Relaxed surfaces of B2SSe (C2/m)

Miller indices refer to the conventional cell with roughly a = 14.2 Å, b = 3.1 Å, c = 5.5 Å, beta = 97.3°. A slab's termination, or an adsorbate's site, needn't be the most stable one. Unless it was free, the lattice is the bulk crystal's, which may come from another functional.

A (100) slab (8 B, 4 S and 4 Se atoms), relaxed in r2SCAN+rVV10:
16
Lattice="3.1498 0 0 0 5.4509 0 0 0 24.5456" pbc="T T F"
Se 0 0.087 6.958
S 1.575 2.831 7.123
B 0 1.948 7.92
B 1.575 4.601 7.919
B 0 1.875 9.607
B 1.575 4.679 9.607
S 1.575 0.996 10.407
Se 0 3.738 10.563
Se 1.575 4.724 13.982
S 0 2.015 14.138
B 1.575 1.136 14.939
B 0 3.783 14.939
B 1.575 1.063 16.626
B 0 3.861 16.627
S 0 0.18 17.423
Se 1.575 2.924 17.587

A (100) slab (12 B, 6 S and 6 Se atoms), relaxed in r2SCAN+rVV10 with the first 8 atoms held:
24
Lattice="3.1498 0 0 0 5.4509 0 0 0 31.5939" pbc="T T F"
Se 1.575 4.725 13.998
S 0 2.016 14.155
B 1.575 1.136 14.954
B 0 3.785 14.953
B 1.575 1.062 16.64
B 0 3.864 16.641
S 0 0.181 17.439
Se 1.575 2.924 17.596
Se 0 0.087 6.958
S 1.575 2.831 7.123
B 0 1.948 7.92
B 1.575 4.601 7.919
B 0 1.875 9.607
B 1.575 4.679 9.607
S 1.575 0.996 10.407
Se 0 3.738 10.563
Se 0 3.911 21.031
S 1.575 1.202 21.186
B 0 0.322 21.987
B 1.575 2.97 21.987
B 0 0.25 23.674
B 1.575 3.048 23.675
S 1.575 4.817 24.471
Se 0 2.111 24.635
